Relaxed structures from a DFT study of these cases:
- a single Ta adatom on W(110)
- a 2-atom Ta cluster on W(110)
- a 3-atom Ta cluster on W(110)
- a 4-atom Ta cluster on W(110)
- a 5-atom Ta cluster on W(110)
- a 6-atom Ta cluster on W(110)

They can include metastable forms and reference structures, such as a clean host or a free molecule. Learned potentials proposed many of the starting structures, and made any amorphous part.

A slab (TaW96), relaxed in r2SCAN+rVV10 with the first 48 atoms held:
97
Lattice="10.9521 -7.7443 0 7.3014 10.3257 0 0 0 25.2" pbc="T T F"
W 7.301 -5.163 2
W 10.039 -5.163 2
W 3.651 -2.581 2
W 6.389 -2.581 2
W 9.127 -2.581 2
W 11.865 -2.581 2
W 0 0 2
W 2.738 0 2
W 5.476 0 2
W 8.214 0 2
W 10.952 0 2
W 13.69 0 2
W 1.825 2.581 2
W 4.563 2.581 2
W 7.301 2.581 2
W 10.039 2.581 2
W 12.778 2.581 2
W 15.516 2.581 2
W 3.651 5.163 2
W 6.389 5.163 2
W 9.127 5.163 2
W 11.865 5.163 2
W 5.476 7.744 2
W 8.214 7.744 2
W 9.127 -6.454 4.236
W 5.476 -3.872 4.236
W 8.214 -3.872 4.236
W 10.952 -3.872 4.236
W 1.825 -1.291 4.236
W 4.563 -1.291 4.236
W 7.301 -1.291 4.236
W 10.039 -1.291 4.236
W 12.778 -1.291 4.236
W 0.913 1.291 4.236
W 3.651 1.291 4.236
W 6.389 1.291 4.236
W 9.127 1.291 4.236
W 11.865 1.291 4.236
W 14.603 1.291 4.236
W 2.738 3.872 4.236
W 5.476 3.872 4.236
W 8.214 3.872 4.236
W 10.952 3.872 4.236
W 13.69 3.872 4.236
W 4.563 6.454 4.236
W 7.301 6.454 4.236
W 10.039 6.454 4.236
W 6.389 9.035 4.236
W 7.306 -5.154 6.478
W 10.056 -5.14 6.455
W 6.385 -2.583 6.482
W 9.123 -2.574 6.48
W 11.865 -2.581 6.485
W 0.007 0.007 6.479
W 2.738 -0.004 6.481
W 5.474 -0.003 6.481
W 8.21 0.003 6.479
W 10.943 0.001 6.48
W 13.674 -0.023 6.455
W 1.834 2.58 6.48
W 4.568 2.578 6.479
W 7.304 2.585 6.481
W 10.039 2.585 6.482
W 12.771 2.574 6.478
W 15.515 2.581 6.455
W 3.655 5.155 6.48
W 6.392 5.164 6.481
W 9.128 5.164 6.485
W 11.875 5.155 6.494
W 5.471 7.736 6.479
W 10.951 7.743 6.485
W 8.203 7.752 6.494
W 9.155 -6.414 8.634
W 8.19 -3.857 8.649
W 10.948 -3.877 8.619
W 4.56 -1.296 8.647
W 7.297 -1.285 8.641
W 10.033 -1.286 8.638
W 12.781 -1.285 8.619
W 0.935 1.273 8.649
W 3.658 1.288 8.641
W 6.389 1.291 8.639
W 9.12 1.293 8.641
W 11.842 1.309 8.649
W 14.575 1.251 8.634
W 2.744 3.868 8.638
W 5.481 3.867 8.641
W 8.218 3.877 8.647
W 4.588 6.438 8.649
W 10.039 6.454 8.644
W 17.303 1.318 8.748
W 13.728 3.845 8.748
W 10.959 3.879 8.656
W 12.773 6.445 8.655
W 7.306 6.462 8.656
W 9.12 9.028 8.656
Ta 15.514 2.582 10.557

A slab (TaW96), relaxed in RPBE with the first 48 atoms held:
97
Lattice="11.0765 -7.8323 0 7.3843 10.443 0 0 0 25.4863" pbc="T T F"
W 7.384 -5.222 2.023
W 10.153 -5.222 2.023
W 3.692 -2.61 2.023
W 6.462 -2.61 2.023
W 9.231 -2.61 2.023
W 12 -2.61 2.023
W 0 0 2.023
W 2.769 0 2.023
W 5.538 0 2.023
W 8.307 0 2.023
W 11.076 0 2.023
W 13.846 0 2.023
W 1.846 2.61 2.023
W 4.615 2.61 2.023
W 7.384 2.61 2.023
W 10.153 2.61 2.023
W 12.923 2.61 2.023
W 15.692 2.61 2.023
W 3.693 5.222 2.023
W 6.462 5.222 2.023
W 9.231 5.222 2.023
W 12 5.222 2.023
W 5.538 7.832 2.023
W 8.307 7.832 2.023
W 9.231 -6.527 4.284
W 5.538 -3.916 4.284
W 8.307 -3.916 4.284
W 11.076 -3.916 4.284
W 1.846 -1.306 4.284
W 4.615 -1.306 4.284
W 7.384 -1.306 4.284
W 10.153 -1.306 4.284
W 12.923 -1.306 4.284
W 0.923 1.306 4.284
W 3.692 1.306 4.284
W 6.462 1.306 4.284
W 9.231 1.306 4.284
W 12 1.306 4.284
W 14.769 1.306 4.284
W 2.769 3.916 4.284
W 5.538 3.916 4.284
W 8.307 3.916 4.284
W 11.076 3.916 4.284
W 13.846 3.916 4.284
W 4.615 6.527 4.284
W 7.384 6.527 4.284
W 10.153 6.527 4.284
W 6.462 9.138 4.284
W 10.17 -5.197 6.526
W 13.829 -0.024 6.526
W 15.692 2.611 6.527
W 7.389 -5.214 6.553
W 6.457 -2.612 6.555
W 9.226 -2.603 6.553
W 11.999 -2.611 6.557
W 0.006 0.007 6.553
W 2.769 -0.004 6.555
W 5.536 -0.003 6.553
W 8.303 0.003 6.551
W 11.068 0.002 6.552
W 1.855 2.609 6.553
W 4.619 2.608 6.551
W 7.387 2.614 6.553
W 10.154 2.615 6.555
W 12.917 2.603 6.553
W 3.697 5.214 6.553
W 6.465 5.223 6.555
W 9.232 5.223 6.557
W 12.011 5.213 6.568
W 5.533 7.825 6.553
W 8.295 7.841 6.568
W 11.075 7.831 6.558
W 9.259 -6.486 8.732
W 8.284 -3.899 8.739
W 11.074 -3.92 8.71
W 4.612 -1.31 8.738
W 7.38 -1.299 8.732
W 10.148 -1.301 8.729
W 12.925 -1.301 8.71
W 0.947 1.289 8.739
W 3.7 1.303 8.732
W 6.461 1.305 8.73
W 9.223 1.308 8.732
W 11.976 1.322 8.739
W 14.74 1.265 8.732
W 2.775 3.912 8.729
W 5.543 3.91 8.732
W 8.311 3.921 8.738
W 11.085 3.922 8.748
W 4.638 6.51 8.739
W 7.387 6.537 8.748
W 10.153 6.527 8.735
W 12.919 6.517 8.748
W 9.222 9.131 8.748
W 17.498 1.333 8.845
W 13.885 3.888 8.845
Ta 15.691 2.611 10.675

A slab (TaW96), relaxed in PBEsol with the first 48 atoms held:
97
Lattice="10.9275 -7.7269 0 7.285 10.3025 0 0 0 25.1433" pbc="T T F"
W 7.285 -5.151 1.995
W 10.017 -5.151 1.995
W 3.643 -2.575 1.995
W 6.375 -2.575 1.995
W 9.106 -2.575 1.995
W 11.838 -2.575 1.995
W 0 0 1.995
W 2.732 0 1.995
W 5.464 0 1.995
W 8.195 0 1.995
W 10.927 0 1.995
W 13.659 0 1.995
W 1.821 2.575 1.995
W 4.553 2.575 1.995
W 7.285 2.575 1.995
W 10.017 2.575 1.995
W 12.749 2.575 1.995
W 15.481 2.575 1.995
W 3.643 5.151 1.995
W 6.375 5.151 1.995
W 9.106 5.151 1.995
W 11.838 5.151 1.995
W 5.464 7.727 1.995
W 8.195 7.727 1.995
W 9.106 -6.439 4.227
W 5.464 -3.863 4.227
W 8.195 -3.863 4.227
W 10.927 -3.863 4.227
W 1.821 -1.288 4.227
W 4.553 -1.288 4.227
W 7.285 -1.288 4.227
W 10.017 -1.288 4.227
W 12.749 -1.288 4.227
W 0.911 1.288 4.227
W 3.643 1.288 4.227
W 6.375 1.288 4.227
W 9.106 1.288 4.227
W 11.838 1.288 4.227
W 14.57 1.288 4.227
W 2.732 3.863 4.227
W 5.464 3.863 4.227
W 8.195 3.863 4.227
W 10.927 3.863 4.227
W 13.659 3.863 4.227
W 4.553 6.439 4.227
W 7.285 6.44 4.227
W 10.017 6.44 4.227
W 6.375 9.015 4.227
W 10.033 -5.128 6.435
W 13.643 -0.023 6.435
W 15.481 2.576 6.435
W 7.29 -5.143 6.459
W 6.371 -2.577 6.462
W 9.102 -2.568 6.46
W 11.838 -2.576 6.465
W 0.006 0.007 6.459
W 2.732 -0.004 6.462
W 5.461 -0.003 6.462
W 8.191 0.003 6.459
W 10.919 0.001 6.46
W 1.83 2.574 6.46
W 4.557 2.573 6.459
W 7.287 2.579 6.462
W 10.017 2.58 6.462
W 12.742 2.568 6.459
W 3.647 5.144 6.46
W 11.848 5.144 6.474
W 6.378 5.153 6.462
W 9.107 5.153 6.465
W 5.459 7.718 6.459
W 8.185 7.734 6.475
W 10.926 7.726 6.465
W 9.134 -6.4 8.608
W 10.924 -3.869 8.593
W 8.171 -3.848 8.623
W 4.55 -1.293 8.621
W 7.28 -1.282 8.615
W 10.011 -1.283 8.611
W 12.752 -1.282 8.593
W 14.542 1.248 8.608
W 0.933 1.27 8.623
W 3.649 1.285 8.615
W 6.374 1.288 8.613
W 9.099 1.29 8.615
W 11.816 1.306 8.623
W 2.738 3.859 8.611
W 5.468 3.858 8.615
W 8.199 3.868 8.621
W 10.934 3.87 8.629
W 4.578 6.424 8.623
W 7.289 6.448 8.63
W 10.017 6.439 8.618
W 12.744 6.431 8.629
W 9.099 9.008 8.63
W 17.264 1.315 8.722
W 13.697 3.837 8.722
Ta 15.479 2.577 10.526

A slab (Ta2W96), relaxed in r2SCAN+rVV10 with the first 48 atoms held:
98
Lattice="10.9521 -7.7443 0 7.3014 10.3257 0 0 0 25.2" pbc="T T F"
W 7.301 -5.163 2
W 10.039 -5.163 2
W 3.651 -2.581 2
W 6.389 -2.581 2
W 9.127 -2.581 2
W 11.865 -2.581 2
W 0 0 2
W 2.738 0 2
W 5.476 0 2
W 8.214 0 2
W 10.952 0 2
W 13.69 0 2
W 1.825 2.581 2
W 4.563 2.581 2
W 7.301 2.581 2
W 10.039 2.581 2
W 12.778 2.581 2
W 15.516 2.581 2
W 3.651 5.163 2
W 6.389 5.163 2
W 9.127 5.163 2
W 11.865 5.163 2
W 5.476 7.744 2
W 8.214 7.744 2
W 9.127 -6.454 4.236
W 5.476 -3.872 4.236
W 8.214 -3.872 4.236
W 10.952 -3.872 4.236
W 1.825 -1.291 4.236
W 4.563 -1.291 4.236
W 7.301 -1.291 4.236
W 10.039 -1.291 4.236
W 12.778 -1.291 4.236
W 0.913 1.291 4.236
W 3.651 1.291 4.236
W 6.389 1.291 4.236
W 9.127 1.291 4.236
W 11.865 1.291 4.236
W 14.603 1.291 4.236
W 2.738 3.872 4.236
W 5.476 3.872 4.236
W 8.214 3.872 4.236
W 10.952 3.872 4.236
W 13.69 3.872 4.236
W 4.563 6.454 4.236
W 7.301 6.454 4.236
W 10.039 6.454 4.236
W 6.389 9.035 4.236
W 7.296 -5.158 6.482
W 10.033 -5.158 6.484
W 6.384 -2.58 6.479
W 9.119 -2.58 6.48
W 11.846 -2.597 6.46
W 14.585 -2.6 6.467
W 0.019 0.016 6.46
W 2.746 -0.002 6.48
W 5.481 -0.002 6.479
W 8.215 0.004 6.48
W 10.947 -0.006 6.482
W 13.689 0 6.463
W 1.832 2.576 6.484
W 4.569 2.577 6.483
W 7.304 2.582 6.483
W 10.046 2.578 6.491
W 12.782 2.585 6.488
W 15.533 2.6 6.467
W 6.384 5.16 6.487
W 9.12 5.167 6.491
W 11.862 5.163 6.483
W 5.477 7.744 6.463
W 10.951 7.741 6.48
W 8.219 7.75 6.482
W 9.111 -6.442 8.639
W 8.207 -3.865 8.637
W 10.956 -3.856 8.622
W 4.568 -1.295 8.641
W 7.296 -1.286 8.641
W 10.023 -1.27 8.645
W 0.909 1.274 8.622
W 3.658 1.283 8.637
W 6.398 1.286 8.645
W 2.754 3.861 8.639
W 12.769 6.458 8.645
W 9.143 9.015 8.645
W 12.78 -1.309 8.656
W 9.147 1.296 8.655
W 11.884 1.282 8.736
W 14.623 1.329 8.694
W 17.338 1.309 8.656
W 5.501 3.86 8.658
W 8.219 3.874 8.655
W 10.948 3.87 8.655
W 13.665 3.884 8.658
W 4.544 6.415 8.694
W 10.019 6.448 8.655
W 7.282 6.463 8.736
Ta 13.71 -0.003 10.667
Ta 16.409 0.003 10.667

A slab (Ta2W96), relaxed in RPBE with the first 48 atoms held:
98
Lattice="11.0765 -7.8323 0 7.3843 10.443 0 0 0 25.4863" pbc="T T F"
W 7.384 -5.222 2.023
W 10.153 -5.222 2.023
W 3.692 -2.61 2.023
W 6.462 -2.61 2.023
W 9.231 -2.61 2.023
W 12 -2.61 2.023
W 0 0 2.023
W 2.769 0 2.023
W 5.538 0 2.023
W 8.307 0 2.023
W 11.076 0 2.023
W 13.846 0 2.023
W 1.846 2.61 2.023
W 4.615 2.61 2.023
W 7.384 2.61 2.023
W 10.153 2.61 2.023
W 12.923 2.61 2.023
W 15.692 2.61 2.023
W 3.693 5.222 2.023
W 6.462 5.222 2.023
W 9.231 5.222 2.023
W 12 5.222 2.023
W 5.538 7.832 2.023
W 8.307 7.832 2.023
W 9.231 -6.527 4.284
W 5.538 -3.916 4.284
W 8.307 -3.916 4.284
W 11.076 -3.916 4.284
W 1.846 -1.306 4.284
W 4.615 -1.306 4.284
W 7.384 -1.306 4.284
W 10.153 -1.306 4.284
W 12.923 -1.306 4.284
W 0.923 1.306 4.284
W 3.692 1.306 4.284
W 6.462 1.306 4.284
W 9.231 1.306 4.284
W 12 1.306 4.284
W 14.769 1.306 4.284
W 2.769 3.916 4.284
W 5.538 3.916 4.284
W 8.307 3.916 4.284
W 11.076 3.916 4.284
W 13.846 3.916 4.284
W 4.615 6.527 4.284
W 7.384 6.527 4.284
W 10.153 6.527 4.284
W 6.462 9.138 4.284
W 11.981 -2.627 6.53
W 14.749 -2.629 6.539
W 0.019 0.016 6.53
W 13.845 0 6.538
W 15.712 2.629 6.539
W 5.538 7.832 6.539
W 7.379 -5.217 6.555
W 10.147 -5.216 6.557
W 6.457 -2.609 6.552
W 9.222 -2.608 6.552
W 2.777 -0.003 6.552
W 5.543 -0.002 6.551
W 8.309 0.004 6.552
W 11.072 -0.006 6.556
W 1.853 2.605 6.557
W 4.621 2.606 6.555
W 7.388 2.611 6.557
W 10.161 2.606 6.565
W 12.929 2.613 6.562
W 6.455 5.22 6.562
W 9.223 5.226 6.565
W 11.996 5.221 6.557
W 8.311 7.838 6.557
W 11.075 7.828 6.553
W 9.217 -6.512 8.727
W 5.529 -3.909 8.736
W 8.3 -3.907 8.729
W 11.079 -3.901 8.712
W 4.621 -1.309 8.732
W 7.379 -1.301 8.731
W 10.137 -1.288 8.734
W 0.92 1.29 8.712
W 3.699 1.297 8.729
W 6.47 1.299 8.736
W 9.252 1.31 8.746
W 2.783 3.901 8.727
W 5.561 3.902 8.748
W 8.311 3.919 8.746
W 11.073 3.914 8.746
W 13.823 3.931 8.748
W 10.132 6.523 8.746
W 9.247 9.121 8.734
W 12.926 -1.324 8.754
W 12.017 1.298 8.828
W 14.788 1.346 8.797
W 17.535 1.324 8.754
W 4.596 6.487 8.797
W 7.366 6.534 8.828
Ta 13.866 -0.008 10.787
Ta 16.594 0.008 10.788

A slab (Ta2W96), relaxed in PBEsol with the first 48 atoms held:
98
Lattice="10.9275 -7.7269 0 7.285 10.3025 0 0 0 25.1433" pbc="T T F"
W 7.285 -5.151 1.995
W 10.017 -5.151 1.995
W 3.643 -2.575 1.995
W 6.375 -2.575 1.995
W 9.106 -2.575 1.995
W 11.838 -2.575 1.995
W 0 0 1.995
W 2.732 0 1.995
W 5.464 0 1.995
W 8.195 0 1.995
W 10.927 0 1.995
W 13.659 0 1.995
W 1.821 2.575 1.995
W 4.553 2.575 1.995
W 7.285 2.575 1.995
W 10.017 2.575 1.995
W 12.749 2.575 1.995
W 15.481 2.575 1.995
W 3.643 5.151 1.995
W 6.375 5.151 1.995
W 9.106 5.151 1.995
W 11.838 5.151 1.995
W 5.464 7.727 1.995
W 8.195 7.727 1.995
W 9.106 -6.439 4.227
W 5.464 -3.863 4.227
W 8.195 -3.863 4.227
W 10.927 -3.863 4.227
W 1.821 -1.288 4.227
W 4.553 -1.288 4.227
W 7.285 -1.288 4.227
W 10.017 -1.288 4.227
W 12.749 -1.288 4.227
W 0.911 1.288 4.227
W 3.643 1.288 4.227
W 6.375 1.288 4.227
W 9.106 1.288 4.227
W 11.838 1.288 4.227
W 14.57 1.288 4.227
W 2.732 3.863 4.227
W 5.464 3.863 4.227
W 8.195 3.863 4.227
W 10.927 3.863 4.227
W 13.659 3.863 4.227
W 4.553 6.439 4.227
W 7.285 6.44 4.227
W 10.017 6.44 4.227
W 6.375 9.015 4.227
W 11.822 -2.589 6.442
W 14.553 -2.592 6.448
W 0.016 0.013 6.442
W 13.659 0.001 6.446
W 15.497 2.592 6.448
W 5.464 7.726 6.446
W 7.279 -5.147 6.464
W 10.01 -5.146 6.467
W 6.37 -2.574 6.46
W 9.1 -2.572 6.461
W 2.739 -0.003 6.461
W 5.468 -0.001 6.46
W 8.197 0.004 6.46
W 10.923 -0.002 6.465
W 1.828 2.571 6.467
W 4.559 2.572 6.464
W 7.289 2.576 6.464
W 10.023 2.573 6.47
W 12.752 2.578 6.469
W 6.371 5.149 6.469
W 9.1 5.154 6.47
W 11.834 5.151 6.464
W 8.2 7.729 6.465
W 10.926 7.723 6.461
W 9.092 -6.42 8.614
W 5.456 -3.855 8.617
W 8.19 -3.854 8.613
W 10.931 -3.849 8.598
W 1.84 -1.303 8.617
W 4.558 -1.29 8.614
W 7.28 -1.285 8.614
W 9.998 -1.273 8.617
W 12.75 -1.307 8.629
W 0.907 1.273 8.598
W 3.648 1.279 8.613
W 6.382 1.28 8.617
W 9.125 1.292 8.627
W 17.3 1.307 8.629
W 2.746 3.845 8.614
W 5.485 3.846 8.631
W 8.2 3.864 8.627
W 10.923 3.863 8.627
W 13.638 3.881 8.631
W 9.998 6.435 8.627
W 11.851 1.283 8.699
W 14.587 1.331 8.666
W 4.536 6.396 8.665
W 7.272 6.445 8.699
Ta 13.7 -0.023 10.633
Ta 16.353 0.021 10.633

A slab (Ta3W96), relaxed in r2SCAN+rVV10 with the first 48 atoms held:
99
Lattice="10.9521 -7.7443 0 7.3014 10.3257 0 0 0 25.2" pbc="T T F"
W 7.301 -5.163 2
W 10.039 -5.163 2
W 3.651 -2.581 2
W 6.389 -2.581 2
W 9.127 -2.581 2
W 11.865 -2.581 2
W 0 0 2
W 2.738 0 2
W 5.476 0 2
W 8.214 0 2
W 10.952 0 2
W 13.69 0 2
W 1.825 2.581 2
W 4.563 2.581 2
W 7.301 2.581 2
W 10.039 2.581 2
W 12.778 2.581 2
W 15.516 2.581 2
W 3.651 5.163 2
W 6.389 5.163 2
W 9.127 5.163 2
W 11.865 5.163 2
W 5.476 7.744 2
W 8.214 7.744 2
W 9.127 -6.454 4.236
W 5.476 -3.872 4.236
W 8.214 -3.872 4.236
W 10.952 -3.872 4.236
W 1.825 -1.291 4.236
W 4.563 -1.291 4.236
W 7.301 -1.291 4.236
W 10.039 -1.291 4.236
W 12.778 -1.291 4.236
W 0.913 1.291 4.236
W 3.651 1.291 4.236
W 6.389 1.291 4.236
W 9.127 1.291 4.236
W 11.865 1.291 4.236
W 14.603 1.291 4.236
W 2.738 3.872 4.236
W 5.476 3.872 4.236
W 8.214 3.872 4.236
W 10.952 3.872 4.236
W 13.69 3.872 4.236
W 4.563 6.454 4.236
W 7.301 6.454 4.236
W 10.039 6.454 4.236
W 6.389 9.035 4.236
W 2.753 0.015 6.447
W 8.205 7.726 6.447
W 7.299 -5.161 6.491
W 10.042 -5.167 6.491
W 12.781 -5.149 6.48
W 3.657 -2.586 6.466
W 6.388 -2.576 6.492
W 9.126 -2.584 6.482
W 11.859 -2.58 6.48
W 14.595 -2.576 6.481
W 0 0 6.478
W 5.489 0.018 6.469
W 8.221 -0.004 6.482
W 10.955 -0.002 6.479
W 13.687 0.005 6.48
W 16.416 -0.008 6.48
W 4.567 2.599 6.472
W 7.31 2.575 6.485
W 10.045 2.576 6.482
W 12.78 2.583 6.482
W 15.521 2.58 6.491
W 9.114 5.145 6.469
W 6.374 5.154 6.472
W 11.859 5.161 6.492
W 13.669 -3.868 8.646
W 1.817 -1.285 8.601
W 10.044 -1.295 8.646
W 12.767 -1.283 8.643
W 15.504 -1.272 8.646
W 6.399 1.272 8.635
W 9.142 1.28 8.637
W 11.871 1.288 8.646
W 5.47 3.877 8.621
W 8.236 3.868 8.635
W 9.128 -6.455 8.663
W 11.874 -6.433 8.721
W 5.483 -3.877 8.712
W 8.207 -3.877 8.655
W 10.947 -3.872 8.652
W 4.566 -1.27 8.718
W 7.315 -1.313 8.654
W 3.667 1.306 8.656
W 14.601 1.296 8.652
W 17.324 1.275 8.721
W 10.977 3.867 8.654
W 13.692 3.88 8.655
W 7.293 6.433 8.656
W 10.021 6.445 8.718
Ta 2.569 -0.044 10.682
Ta 8.2 7.918 10.682
Ta 3.638 -2.572 10.76

A slab (Ta3W96), relaxed in RPBE with the first 48 atoms held:
99
Lattice="11.0765 -7.8323 0 7.3843 10.443 0 0 0 25.4863" pbc="T T F"
W 7.384 -5.222 2.023
W 10.153 -5.222 2.023
W 3.692 -2.61 2.023
W 6.462 -2.61 2.023
W 9.231 -2.61 2.023
W 12 -2.61 2.023
W 0 0 2.023
W 2.769 0 2.023
W 5.538 0 2.023
W 8.307 0 2.023
W 11.076 0 2.023
W 13.846 0 2.023
W 1.846 2.61 2.023
W 4.615 2.61 2.023
W 7.384 2.61 2.023
W 10.153 2.61 2.023
W 12.923 2.61 2.023
W 15.692 2.61 2.023
W 3.693 5.222 2.023
W 6.462 5.222 2.023
W 9.231 5.222 2.023
W 12 5.222 2.023
W 5.538 7.832 2.023
W 8.307 7.832 2.023
W 9.231 -6.527 4.284
W 5.538 -3.916 4.284
W 8.307 -3.916 4.284
W 11.076 -3.916 4.284
W 1.846 -1.306 4.284
W 4.615 -1.306 4.284
W 7.384 -1.306 4.284
W 10.153 -1.306 4.284
W 12.923 -1.306 4.284
W 0.923 1.306 4.284
W 3.692 1.306 4.284
W 6.462 1.306 4.284
W 9.231 1.306 4.284
W 12 1.306 4.284
W 14.769 1.306 4.284
W 2.769 3.916 4.284
W 5.538 3.916 4.284
W 8.307 3.916 4.284
W 11.076 3.916 4.284
W 13.846 3.916 4.284
W 4.615 6.527 4.284
W 7.384 6.527 4.284
W 10.153 6.527 4.284
W 6.462 9.138 4.284
W 3.697 -2.614 6.542
W 2.786 0.015 6.519
W 5.55 0.02 6.541
W 4.619 2.628 6.544
W 6.446 5.212 6.543
W 9.216 5.204 6.54
W 8.299 7.811 6.519
W 7.382 -5.22 6.564
W 10.157 -5.227 6.564
W 12.926 -5.209 6.553
W 6.459 -2.604 6.566
W 9.229 -2.614 6.555
W 11.994 -2.61 6.552
W 14.761 -2.605 6.554
W 0.002 -0.001 6.554
W 8.314 -0.004 6.555
W 11.079 -0.002 6.551
W 13.844 0.005 6.552
W 16.604 -0.008 6.553
W 7.393 2.604 6.558
W 10.16 2.606 6.555
W 12.925 2.613 6.556
W 15.698 2.609 6.564
W 11.992 5.221 6.566
W 8.301 -3.921 8.745
W 11.072 -3.916 8.743
W 13.827 -3.909 8.736
W 1.836 -1.298 8.705
W 7.398 -1.323 8.744
W 10.161 -1.31 8.738
W 12.911 -1.297 8.734
W 15.68 -1.29 8.736
W 6.473 1.289 8.725
W 9.247 1.294 8.73
W 12.006 1.3 8.738
W 14.767 1.31 8.743
W 5.532 3.921 8.711
W 8.327 3.911 8.724
W 11.098 3.909 8.744
W 13.848 3.924 8.745
W 9.234 -6.529 8.752
W 12.011 -6.504 8.812
W 5.548 -3.923 8.801
W 4.619 -1.285 8.819
W 3.708 1.32 8.754
W 17.52 1.287 8.812
W 7.376 6.507 8.754
W 10.136 6.516 8.819
Ta 2.612 -0.056 10.807
Ta 8.308 8 10.807
Ta 3.683 -2.605 10.886

A slab (Ta3W96), relaxed in PBEsol with the first 48 atoms held:
99
Lattice="10.9275 -7.7269 0 7.285 10.3025 0 0 0 25.1433" pbc="T T F"
W 7.285 -5.151 1.995
W 10.017 -5.151 1.995
W 3.643 -2.575 1.995
W 6.375 -2.575 1.995
W 9.106 -2.575 1.995
W 11.838 -2.575 1.995
W 0 0 1.995
W 2.732 0 1.995
W 5.464 0 1.995
W 8.195 0 1.995
W 10.927 0 1.995
W 13.659 0 1.995
W 1.821 2.575 1.995
W 4.553 2.575 1.995
W 7.285 2.575 1.995
W 10.017 2.575 1.995
W 12.749 2.575 1.995
W 15.481 2.575 1.995
W 3.643 5.151 1.995
W 6.375 5.151 1.995
W 9.106 5.151 1.995
W 11.838 5.151 1.995
W 5.464 7.727 1.995
W 8.195 7.727 1.995
W 9.106 -6.439 4.227
W 5.464 -3.863 4.227
W 8.195 -3.863 4.227
W 10.927 -3.863 4.227
W 1.821 -1.288 4.227
W 4.553 -1.288 4.227
W 7.285 -1.288 4.227
W 10.017 -1.288 4.227
W 12.749 -1.288 4.227
W 0.911 1.288 4.227
W 3.643 1.288 4.227
W 6.375 1.288 4.227
W 9.106 1.288 4.227
W 11.838 1.288 4.227
W 14.57 1.288 4.227
W 2.732 3.863 4.227
W 5.464 3.863 4.227
W 8.195 3.863 4.227
W 10.927 3.863 4.227
W 13.659 3.863 4.227
W 4.553 6.439 4.227
W 7.285 6.44 4.227
W 10.017 6.44 4.227
W 6.375 9.015 4.227
W 3.65 -2.581 6.449
W 2.747 0.014 6.429
W 8.187 7.709 6.429
W 10.019 -5.156 6.471
W 7.283 -5.15 6.471
W 12.75 -5.138 6.461
W 6.374 -2.571 6.473
W 9.105 -2.579 6.463
W 11.833 -2.575 6.46
W 14.563 -2.571 6.463
W -0.001 0.001 6.462
W 5.474 0.016 6.451
W 8.202 -0.005 6.464
W 10.93 -0.002 6.459
W 13.657 0.005 6.46
W 16.38 -0.006 6.461
W 4.556 2.591 6.455
W 7.294 2.569 6.468
W 10.023 2.571 6.464
W 12.751 2.577 6.463
W 15.486 2.575 6.471
W 6.36 5.144 6.455
W 9.095 5.136 6.451
W 11.834 5.15 6.473
W 9.105 -6.439 8.635
W 8.191 -3.868 8.629
W 10.922 -3.861 8.625
W 13.641 -3.856 8.621
W 1.812 -1.281 8.571
W 7.3 -1.305 8.627
W 10.024 -1.291 8.619
W 12.738 -1.28 8.615
W 15.468 -1.273 8.621
W 3.659 1.304 8.633
W 6.388 1.272 8.61
W 9.122 1.276 8.613
W 11.844 1.282 8.619
W 14.566 1.292 8.626
W 5.458 3.868 8.598
W 8.215 3.855 8.61
W 10.949 3.855 8.627
W 13.662 3.869 8.629
W 7.275 6.418 8.632
W 11.846 -6.415 8.69
W 5.476 -3.872 8.678
W 4.559 -1.268 8.692
W 17.282 1.273 8.691
W 10 6.427 8.692
Ta 2.574 -0.056 10.648
Ta 8.196 7.894 10.648
Ta 3.626 -2.564 10.726

A slab (Ta4W96), relaxed in r2SCAN+rVV10 with the first 48 atoms held:
100
Lattice="10.9521 -7.7443 0 7.3014 10.3257 0 0 0 25.2" pbc="T T F"
W 7.301 -5.163 2
W 10.039 -5.163 2
W 3.651 -2.581 2
W 6.389 -2.581 2
W 9.127 -2.581 2
W 11.865 -2.581 2
W 0 0 2
W 2.738 0 2
W 5.476 0 2
W 8.214 0 2
W 10.952 0 2
W 13.69 0 2
W 1.825 2.581 2
W 4.563 2.581 2
W 7.301 2.581 2
W 10.039 2.581 2
W 12.778 2.581 2
W 15.516 2.581 2
W 3.651 5.163 2
W 6.389 5.163 2
W 9.127 5.163 2
W 11.865 5.163 2
W 5.476 7.744 2
W 8.214 7.744 2
W 9.127 -6.454 4.236
W 5.476 -3.872 4.236
W 8.214 -3.872 4.236
W 10.952 -3.872 4.236
W 1.825 -1.291 4.236
W 4.563 -1.291 4.236
W 7.301 -1.291 4.236
W 10.039 -1.291 4.236
W 12.778 -1.291 4.236
W 0.913 1.291 4.236
W 3.651 1.291 4.236
W 6.389 1.291 4.236
W 9.127 1.291 4.236
W 11.865 1.291 4.236
W 14.603 1.291 4.236
W 2.738 3.872 4.236
W 5.476 3.872 4.236
W 8.214 3.872 4.236
W 10.952 3.872 4.236
W 13.69 3.872 4.236
W 4.563 6.454 4.236
W 7.301 6.454 4.236
W 10.039 6.454 4.236
W 6.389 9.035 4.236
W 10.944 -7.739 6.487
W 7.301 -5.163 6.477
W 10.034 -5.159 6.482
W 3.658 -2.587 6.487
W 6.394 -2.586 6.482
W 9.127 -2.58 6.478
W 11.861 -2.587 6.486
W 2.73 -0.011 6.473
W 5.461 -0.015 6.47
W 8.21 -0.005 6.486
W 10.952 0 6.487
W 13.694 0.005 6.486
W 1.816 2.562 6.47
W 4.555 2.57 6.461
W 7.302 2.581 6.47
W 10.043 2.587 6.486
W 12.776 2.58 6.478
W 15.51 2.586 6.482
W 3.65 5.163 6.47
W 6.397 5.174 6.461
W 9.136 5.182 6.47
W 11.87 5.159 6.482
W 5.491 7.759 6.47
W 8.222 7.756 6.473
W 9.112 -6.443 8.639
W 11.851 -6.439 8.638
W 5.491 -3.883 8.639
W 8.214 -3.872 8.645
W 10.94 -3.856 8.648
W 1.825 -1.291 8.621
W 4.582 -1.299 8.638
W 7.321 -1.296 8.648
W 14.583 1.296 8.648
W 17.323 1.299 8.638
W 10.964 3.856 8.648
W 13.69 3.872 8.645
W 10.053 6.439 8.638
W 13.677 -3.887 8.709
W 10.046 -1.282 8.663
W 12.754 -1.274 8.691
W 15.524 -1.274 8.709
W 3.635 1.268 8.66
W 6.38 1.274 8.709
W 9.15 1.274 8.691
W 11.859 1.282 8.663
W 5.476 3.872 8.662
W 8.227 3.886 8.709
W 7.317 6.476 8.66
Ta 14.529 -2.53 10.726
Ta 7.374 2.53 10.726
Ta 4.625 2.669 10.789
Ta 6.327 5.076 10.788
